Relaxed surfaces of Ca2Cu3Zn2 (Cmcm)

Miller indices refer to the conventional cell with roughly a = 4.1 Å, b = 17.8 Å, c = 7.0 Å. A slab's termination, or an adsorbate's site, needn't be the most stable one. Unless it was free, the lattice is the bulk crystal's, which may come from another functional.

A (151) slab (20 Ca, 30 Cu and 20 Zn atoms), relaxed in r2SCAN+rVV10:
70
Lattice="8.1161 0 0 -2.9624 12.5419 0 0 0 27.0679" pbc="T T F"
Zn 2.874 5.001 7.908
Ca -0.209 4.791 8.217
Cu -0.354 7.819 8.233
Ca 1.45 0.113 8.337
Cu 6.786 2.063 8.444
Zn 4.953 3.726 8.433
Ca 4.747 7.401 8.441
Cu 4.59 10.486 8.398
Zn 4.467 1.086 8.687
Cu 2.667 2.761 8.77
Cu 1.757 6.939 8.791
Ca 1.603 10.092 8.794
Cu -1.385 9.751 9.064
Zn 3.773 12.454 9.58
Zn 0.553 2.491 10.044
Cu 5.73 5.299 10.272
Cu 2.661 8.024 10.689
Cu 1.649 12.237 10.781
Zn 2.761 1.433 10.95
Ca 2.66 4.837 10.955
Zn -0.564 11.092 11.013
Ca 5.758 2.45 11.069
Ca -0.375 7.592 11.114
Cu 0.525 0.279 11.241
Cu -0.343 4.501 11.248
Ca 4.719 9.994 11.16
Cu 4.734 7.073 11.53
Zn 1.781 10.05 12.038
Zn 3.517 12.439 12.563
Cu 3.561 2.783 12.998
Cu 0.543 5.531 13.175
Cu -0.458 9.725 13.165
Ca 0.539 2.346 13.415
Zn -2.298 11.586 13.473
Ca 0.603 12.462 13.505
Ca 2.619 7.544 13.563
Zn 5.52 8.42 13.594
Ca 5.645 5.118 13.653
Cu 5.641 1.932 13.893
Cu 3.68 10.28 13.903
Cu 2.624 4.681 14.07
Zn -0.295 7.567 14.505
Zn 1.441 9.956 15.03
Cu 1.45 0.391 15.538
Cu 6.528 2.963 15.819
Cu 5.659 7.185 15.826
Ca -1.497 10.011 15.908
Ca 0.426 5.014 15.999
Ca 3.597 12.414 15.954
Ca 3.525 2.627 16.113
Zn 3.423 6.031 16.117
Zn 3.786 8.914 16.055
Cu 1.573 7.769 16.287
Cu 0.561 11.981 16.379
Cu 0.454 2.165 16.796
Zn 5.632 4.973 17.024
Zn -0.551 7.552 17.488
Cu 4.607 10.255 18.004
Cu 4.427 0.525 18.277
Cu 3.517 4.702 18.298
Ca 1.62 9.914 18.274
Zn 1.717 6.378 18.381
Ca 1.438 0.062 18.627
Zn 1.231 3.738 18.635
Cu -0.601 5.401 18.624
Ca 4.734 7.351 18.731
Cu -1.368 9.52 18.67
Cu 3.577 12.187 18.835
Ca 6.393 2.672 18.851
Zn 3.31 2.463 19.16

A (112) slab (16 Ca, 24 Cu and 16 Zn atoms), relaxed in r2SCAN+rVV10:
56
Lattice="9.1363 0 0 -1.8313 10.6166 0 0 0 24.5521" pbc="T T F"
Ca 5.494 5.915 7.704
Zn 4.27 8.778 7.737
Cu 5.219 0.378 7.944
Cu 7.605 3.955 8.042
Ca 8.032 0.953 8.231
Zn 5.442 2.859 8.289
Cu -0.385 9.545 8.314
Ca 2.672 1.562 8.537
Ca 0.202 6.619 8.498
Cu 6.633 8.543 8.465
Zn 2.956 4.579 8.664
Cu 0.64 3.641 8.859
Cu 3.099 6.991 9.002
Zn 1.949 9.289 9.073
Cu 6.768 6.899 10.211
Zn 5.286 1.079 10.255
Cu 4.285 3.341 10.479
Cu 0.574 1.974 10.584
Zn 4.543 5.839 10.742
Ca 4.664 8.884 10.655
Ca 7.197 3.976 10.872
Zn 1.892 7.612 11.099
Ca -0.833 9.621 11.123
Cu 7.649 0.936 11.193
Ca 1.759 4.556 11.389
Cu -0.376 6.588 11.473
Cu 2.082 10.033 11.636
Zn 2.824 1.689 11.697
Zn 4.482 4.299 12.855
Cu 3.392 6.572 12.916
Cu 5.85 10.016 13.08
Ca 5.546 1.432 13.163
Cu -0.344 5.052 13.36
Ca 6.307 6.984 13.429
Zn 3.582 8.993 13.454
Ca 0.108 2.012 13.68
Zn 2.762 0.149 13.81
Ca 0.81 7.721 13.897
Cu 6.731 4.014 13.968
Cu 3.02 2.647 14.073
Zn 2.019 4.909 14.297
Cu -1.294 9.705 14.341
Zn 3.525 7.315 15.479
Cu 2.375 9.614 15.55
Cu 6.665 2.347 15.693
Zn 4.349 1.409 15.889
Ca 4.633 4.426 16.015
Cu -1.159 8.061 16.087
Ca 5.272 9.985 16.054
Cu 5.858 7.059 16.238
Zn 1.863 3.129 16.263
Ca -0.727 5.035 16.321
Cu -0.3 2.033 16.51
Cu 2.086 5.61 16.608
Ca 1.811 0.073 16.848
Zn 1.204 7.826 16.815

A (041) slab (12 Ca, 18 Cu and 12 Zn atoms), relaxed in r2SCAN+rVV10:
42
Lattice="4.0904 0 0 -2.0452 16.6088 0 0 0 26.2586" pbc="T T F"
Ca 2.045 15.681 7.734
Ca -0.002 3.127 7.929
Cu 0 13.465 8.697
Cu 2.045 1.024 8.784
Zn 2.044 5.252 8.91
Cu -0.001 6.575 8.856
Zn -0.001 9.05 9.011
Zn 2.044 7.587 9.902
Cu 0 15.535 9.888
Cu 2.044 3.067 9.996
Cu 2.045 10.127 9.995
Zn 0 11.459 10.17
Ca 2.045 13.606 10.732
Ca 0 0.891 11.157
Ca 0 5.017 11.329
Ca -0.001 8.922 11.857
Cu 2.047 2.873 12.353
Zn 0 15.111 12.446
Cu 2.044 6.942 12.531
Zn 2.044 11.076 12.46
Cu -0.001 12.531 12.558
Cu 2.046 4.893 13.727
Cu 2.046 15.913 13.701
Zn 2.046 0.759 13.799
Zn 2.045 13.333 13.813
Cu 2.044 8.961 13.906
Ca 0.001 2.913 14.402
Ca 0 6.818 14.929
Ca 0 10.944 15.102
Ca 0 14.838 15.527
Zn 0 0.376 16.089
Cu 2.045 1.708 16.263
Cu 2.046 8.767 16.263
Zn 2.046 4.248 16.357
Cu 2.045 12.909 16.37
Zn 0.001 2.785 17.247
Zn 2.047 6.582 17.348
Cu 0.001 5.26 17.403
Cu 2.045 10.811 17.475
Cu 2.045 14.978 17.562
Ca 0.002 8.708 18.33
Ca 0 12.762 18.525

A (021) slab (8 Ca, 12 Cu and 8 Zn atoms), relaxed in r2SCAN+rVV10 with the first 10 atoms held:
28
Lattice="4.0904 0 0 -2.0452 11.3327 0 0 0 25.3789" pbc="T T F"
Zn 0 1.883 11.091
Ca 2.045 10.219 11.749
Cu 0 8.153 11.835
Cu 0 5.84 12.275
Ca 2.045 3.774 12.361
Zn 2.045 0.778 13.018
Cu 0 2.103 13.677
Cu 0 9.65 13.736
Ca 2.045 7.223 14.107
Zn 0 4.564 14.498
Zn 0 7.727 7.88
Cu 0.001 5.333 8.244
Cu 2.046 9.068 8.33
Ca 2.045 2.924 8.672
Zn 0 0.115 9.079
Zn 0.001 9.695 9.516
Ca 2.045 6.684 10.035
Cu -0.001 4.327 10.347
Cu 2.045 0.653 10.446
Zn 2.046 2.569 15.109
Ca 2.044 11.089 15.503
Cu -0.002 8.683 15.911
Cu 2.046 4.968 16.002
Zn 0.001 6.276 16.378
Cu 2.044 1.213 17.122
Ca 0.001 3.322 17.361
Cu -0.003 10.264 17.626
Ca 2.043 7.964 17.873

A (131) slab (16 Ca, 24 Cu and 16 Zn atoms), relaxed in r2SCAN+rVV10 with the first 22 atoms held:
56
Lattice="8.1161 0 0 3.0922 10.3621 0 0 0 26.9432" pbc="T T F"
Zn 3.451 5.544 11.37
Ca 8.664 4.597 11.591
Cu 6.588 2.565 11.727
Cu 4.592 10.228 12.177
Ca 3.575 2.293 12.275
Zn 7.509 7.314 12.424
Zn 5.761 4.855 12.528
Ca 9.695 9.876 12.677
Cu 8.678 1.941 12.775
Cu 6.682 9.604 13.225
Ca 4.606 7.572 13.361
Zn 9.819 6.625 13.582
Cu 3.575 4.84 13.791
Cu 7.633 5.522 14.197
Zn 1.389 3.737 14.406
Ca 6.602 2.79 14.627
Cu 4.527 0.758 14.763
Cu 2.53 8.421 15.213
Ca 1.514 0.486 15.311
Zn 5.447 5.507 15.459
Zn 3.7 3.048 15.564
Ca 7.633 8.069 15.713
Zn 6.038 10.12 7.705
Cu 7.941 8.536 7.973
Zn 5.678 7.411 8.316
Cu 3.911 9.078 8.301
Ca 2.595 6.46 8.42
Cu 8.648 4.372 8.836
Cu 3.588 1.674 9.115
Ca 5.609 4.061 9.333
Zn 9.777 9.284 9.372
Zn 7.816 6.596 9.492
Ca 0.594 1.35 9.667
Cu 2.65 3.761 9.747
Cu 5.692 1.079 10.096
Ca 6.783 9.39 10.399
Zn 3.766 8.405 10.637
Cu 5.627 6.638 10.715
Cu 9.672 7.343 11.107
Cu 6.553 0.111 15.888
Cu 4.61 7.808 16.261
Ca 2.525 5.795 16.356
Zn 7.753 4.788 16.631
Cu 1.505 3.051 16.852
Cu 5.594 3.675 17.292
Zn 7.39 1.924 17.389
Cu 5.519 9.327 17.828
Ca 4.504 1.035 17.853
Cu 8.596 6.494 18.269
Ca 10.663 9.002 18.275
Zn 1.482 1.125 18.359
Zn 3.4 3.786 18.402
Ca 5.573 6.307 18.575
Cu 7.602 8.555 18.606
Cu 2.572 5.926 19.187
Ca 8.505 3.836 19.421

A (011) slab (16 Ca, 24 Cu and 16 Zn atoms), relaxed in r2SCAN+rVV10:
56
Lattice="4.0904 0 0 0 19.1389 0 0 0 28.0477" pbc="T T F"
Zn 0 3.2 7.697
Ca 2.045 5.597 7.958
Cu 0 7.827 8.372
Ca 0 13.318 8.384
Zn 0 10.208 8.552
Cu 2.045 2.835 8.98
Cu 2.045 15.201 9.163
Cu 2.045 11.363 9.339
Cu 2.045 17.499 9.341
Ca 0 0.564 9.441
Cu 0 6.197 10.051
Zn 0 3.634 10.203
Ca 2.045 8.593 10.432
Zn 0 11.407 10.846
Zn 2.045 13.419 10.786
Ca 0 16.206 11.13
Zn 2.045 2.055 11.419
Cu 2.045 18.681 11.37
Ca 2.045 5.13 11.84
Cu 0 7.129 12.307
Cu 0 13.46 12.3
Cu 0 3.135 12.628
Cu 0 9.47 12.561
Ca 2.045 11.456 13.107
Zn 2.045 14.55 13.222
Cu 2.045 17.135 13.2
Ca 0 0.352 13.521
Zn 2.045 2.968 13.978
Zn 0 5.318 14.07
Ca 2.045 7.934 14.526
Cu 0 10.289 14.848
Zn 0 12.875 14.825
Ca 0 15.969 14.941
Cu 2.045 5.151 15.42
Cu 2.045 17.955 15.487
Cu 2.045 1.157 15.741
Cu 2.045 13.965 15.748
Ca 0 3.156 16.207
Zn 0 6.231 16.629
Cu 0 8.743 16.677
Ca 2.045 11.219 16.917
Zn 2.045 16.018 17.202
Zn 0 14.006 17.262
Ca 0 18.832 17.615
Zn 2.045 4.652 17.845
Cu 2.045 2.088 17.996
Ca 2.045 7.721 18.607
Cu 0 9.925 18.706
Cu 0 16.061 18.708
Cu 0 12.224 18.885
Cu 0 5.451 19.068
Zn 2.045 17.217 19.496
Cu 2.045 0.458 19.676
Ca 2.045 14.107 19.664
Ca 0 2.688 20.09
Zn 2.045 5.086 20.351

A (010) slab (8 Ca, 12 Cu and 8 Zn atoms), relaxed in r2SCAN+rVV10 with the first 13 atoms held:
28
Lattice="4.0904 0 0 0 7.01 0 0 0 31.1995" pbc="T T F"
Cu 0 0.542 12.649
Cu 0 2.963 12.649
Ca 2.045 5.258 12.602
Cu 0 4.047 14.738
Cu 0 6.468 14.738
Ca 2.045 1.753 14.785
Ca 2.045 5.258 16.414
Zn 0 0.415 17.116
Zn 0 3.09 17.116
Cu 2.045 1.753 17.749
Cu 0 5.258 18.542
Zn 2.045 3.92 19.176
Zn 2.045 6.595 19.176
Ca 0 5.258 7.446
Zn 2.045 0.42 8.394
Zn 2.045 3.085 8.394
Cu 0 1.753 8.744
Cu 2.045 5.258 9.538
Zn 0 3.927 10.254
Zn 0 6.588 10.254
Ca 2.045 1.753 11.023
Ca 0 1.753 19.834
Cu 2.045 0.546 21.53
Cu 2.045 2.959 21.53
Ca 0 5.258 21.562
Ca 0 1.753 23.537
Cu 2.045 4.092 23.552
Cu 2.045 6.423 23.552

A (100) slab (20 Ca, 30 Cu and 20 Zn atoms), relaxed in r2SCAN+rVV10:
70
Lattice="7.01 0 0 0 17.809 0 0 0 23.2008" pbc="T T F"
Ca 5.258 2.863 7.408
Ca 1.753 14.946 7.408
Cu 1.753 4.268 7.542
Cu 0.553 7.848 7.546
Cu 2.952 7.848 7.546
Cu 4.058 9.961 7.546
Cu 6.457 9.961 7.546
Cu 5.258 13.541 7.542
Zn 3.908 5.601 7.614
Zn 6.607 5.601 7.614
Zn 0.403 12.208 7.614
Zn 3.102 12.208 7.614
Ca 1.753 1.19 7.773
Ca 5.258 16.619 7.773
Cu 4.064 1.06 9.446
Cu 6.451 1.06 9.446
Cu 0.559 16.749 9.446
Cu 2.946 16.749 9.446
Zn 0.407 3.423 9.542
Zn 3.098 3.423 9.542
Ca 5.258 7.871 9.547
Ca 1.753 9.938 9.547
Zn 3.912 14.386 9.542
Zn 6.603 14.386 9.542
Cu 5.258 4.845 9.574
Ca 1.753 6.214 9.609
Ca 5.258 11.595 9.609
Cu 1.753 12.964 9.574
Ca 1.753 1.067 11.6
Ca 5.258 2.686 11.6
Cu 1.753 4.022 11.6
Zn 3.922 5.473 11.6
Zn 6.593 5.473 11.6
Cu 0.531 7.859 11.6
Cu 2.974 7.859 11.6
Cu 4.036 9.95 11.6
Cu 6.479 9.95 11.6
Zn 0.417 12.336 11.6
Zn 3.088 12.336 11.6
Cu 5.258 13.787 11.6
Ca 1.753 15.123 11.6
Ca 5.258 16.742 11.6
Cu 5.258 4.845 13.626
Ca 1.753 6.214 13.591
Ca 5.258 11.595 13.591
Cu 1.753 12.964 13.626
Zn 0.407 3.423 13.659
Zn 3.098 3.423 13.659
Ca 5.258 7.871 13.654
Ca 1.753 9.938 13.654
Zn 3.912 14.386 13.659
Zn 6.603 14.386 13.659
Cu 4.064 1.06 13.755
Cu 6.451 1.06 13.755
Cu 0.559 16.749 13.755
Cu 2.946 16.749 13.755
Ca 1.753 1.19 15.428
Ca 5.258 16.619 15.428
Zn 3.908 5.601 15.587
Zn 6.607 5.601 15.587
Zn 0.403 12.208 15.587
Zn 3.102 12.208 15.587
Cu 1.753 4.268 15.659
Cu 0.553 7.848 15.655
Cu 2.952 7.848 15.655
Cu 4.058 9.961 15.655
Cu 6.457 9.961 15.655
Cu 5.258 13.541 15.659
Ca 5.258 2.863 15.792
Ca 1.753 14.946 15.792

A (061) slab (16 Ca, 24 Cu and 16 Zn atoms), relaxed in r2SCAN+rVV10:
56
Lattice="4.0904 0 0 -2.0452 22.8375 0 0 0 25.5669" pbc="T T F"
Cu 2.045 22.126 7.676
Cu 2.045 19.613 8.14
Ca 2.045 6.248 8.157
Zn 2.045 12.309 8.181
Ca 2.045 2.12 8.471
Cu 2.045 9.82 8.48
Zn 0 8.515 8.773
Cu 0 13.522 8.944
Ca 0 17.237 8.862
Zn 2.045 14.86 9.07
Cu 0 4.324 9.321
Zn 0 11.007 9.286
Ca 0 21.13 9.33
Cu 0 0.342 9.819
Cu 0 6.53 10.215
Zn 2.045 18.912 10.565
Cu 0 2.529 10.829
Ca 2.045 12.608 11.014
Cu 2.045 16.417 10.961
Zn 0 14.917 11.109
Ca 2.045 8.703 11.17
Zn 2.045 21.376 11.728
Ca 2.045 4.63 11.759
Cu 0 19.842 11.778
Ca 2.045 0.849 11.934
Cu 0 10.83 12.029
Zn 0 17.318 12.086
Cu 0 6.762 12.575
Cu 0 13.092 12.991
Zn 0 2.536 13.481
Cu 0 9.024 13.538
Ca 2.045 19.005 13.633
Cu 0 0.012 13.789
Ca 2.045 15.225 13.808
Zn 0 21.316 13.838
Ca 2.045 11.152 14.397
Zn 0 4.937 14.458
Cu 2.045 3.437 14.606
Ca 2.045 7.246 14.552
Cu 0 17.325 14.738
Zn 2.045 0.942 15.002
Cu 0 13.325 15.352
Cu 0 19.512 15.748
Cu 0 15.53 16.246
Ca 2.045 21.562 16.237
Zn 0 8.848 16.281
Zn 2.045 4.994 16.497
Cu 0 6.332 16.623
Ca 0 2.617 16.705
Zn 0 11.339 16.794
Cu 2.045 10.035 17.086
Ca 2.045 17.734 17.096
Cu 2.045 0.241 17.427
Zn 2.045 7.545 17.386
Ca 2.045 13.607 17.41
Cu 0 20.566 17.891

A (110) slab (12 Ca, 18 Cu and 12 Zn atoms), relaxed in r2SCAN+rVV10 with the first 16 atoms held:
42
Lattice="7.01 0 0 0 9.1363 0 0 0 26.615" pbc="T T F"
Ca 1.753 5.569 11.132
Ca 5.258 7.157 11.497
Ca 1.753 0.148 11.985
Ca 5.258 1.736 12.35
Cu 1.753 3.037 12.649
Zn 3.92 4.427 12.968
Zn 6.595 4.427 12.968
Cu 0.542 6.745 13.5
Cu 2.963 6.745 13.5
Cu 4.047 8.781 13.968
Cu 6.468 8.781 13.968
Zn 0.415 1.962 14.5
Zn 3.09 1.962 14.5
Cu 5.258 3.352 14.82
Ca 1.753 4.653 15.118
Ca 5.258 6.241 15.483
Ca 5.258 7.854 7.806
Ca 1.753 1.05 8.274
Ca 5.258 2.736 8.263
Cu 1.753 4.12 8.684
Zn 3.909 5.352 9.046
Zn 6.606 5.352 9.046
Cu 0.567 7.619 9.465
Cu 2.938 7.619 9.465
Cu 4.058 0.558 9.886
Cu 6.457 0.558 9.886
Zn 0.407 2.873 10.467
Zn 3.098 2.873 10.467
Cu 5.258 4.242 10.837
Ca 1.753 8.329 15.969
Ca 5.258 0.81 16.295
Cu 1.753 2.139 16.635
Zn 3.935 3.549 16.97
Zn 6.58 3.549 16.97
Cu 0.527 5.834 17.446
Cu 2.978 5.834 17.446
Cu 4.051 7.906 17.928
Cu 6.464 7.906 17.928
Zn 0.406 0.997 18.37
Zn 3.099 0.997 18.37
Cu 5.258 2.254 18.685
Ca 1.753 3.723 19.075
